Mg4PbP2As2 (P4/mmm)

The formula and the starting structure were drawn at random, so another structure may well be more stable.

Method
Structure relaxed by r2SCAN in the program VASP. Relaxed separately: PBEsol (VASP) and the machine-learned potential MACE-MPA-0.

Computing times, on virtual CPUs of a shared server
Method | k-points | One run
r2SCAN (VASP) | 7×7×3 | not given
r2SCAN (GPAW) | 7×7×3 | 5.5 min on 2 CPUs
PBEsol (VASP) | 7×7×3 | not given
r2SCAN+D3(BJ) (VASP) | 7×7×3 | not given
MACE-MPA-0 | n/a | under 1 s on 1 CPU
One run is the wall time to compute the 9-atom cell from scratch, at fixed geometry with those k-points, plus any analysis of its bands, orbitals and charges, which differs between methods.

The density of states is a broadened average over interpolated bands, and can be 20% or more from the value at the Fermi level itself. The formation energy's elemental references include orthorhombic P.

Structure
data_Mg4PbP2As2
_symmetry_space_group_name_H-M 'P4/mmm'
_symmetry_Int_Tables_number 123
_cell_length_a 4.395
_cell_length_b 4.395
_cell_length_c 11.433
_cell_angle_alpha 90
_cell_angle_beta 90
_cell_angle_gamma 90
loop_
_atom_site_label
_atom_site_fract_x
_atom_site_fract_y
_atom_site_fract_z
Mg1 0 0.5 0.1479
P1 0.5 0.5 0.2469
As1 0 0 0
As2 0 0 0.5
Pb1 0.5 0.5 0.5

Stability
At 0 K, MACE-MPA-0 finds it unstable against strain.

Properties
Property | Method and value
Formation energy (eV/atom) | r2SCAN gives −0.341, PBEsol gives −0.206, MACE-MPA-0 gives −0.234
Volume per atom (Å³) | r2SCAN gives 24.54, PBEsol gives 24.27, MACE-MPA-0 gives 24.52
Density of states at E_F (states/eV per atom) | r2SCAN gives 0.63, PBEsol gives 0.63

It has no band gap in r2SCAN, and the states at the Fermi level are mainly As p.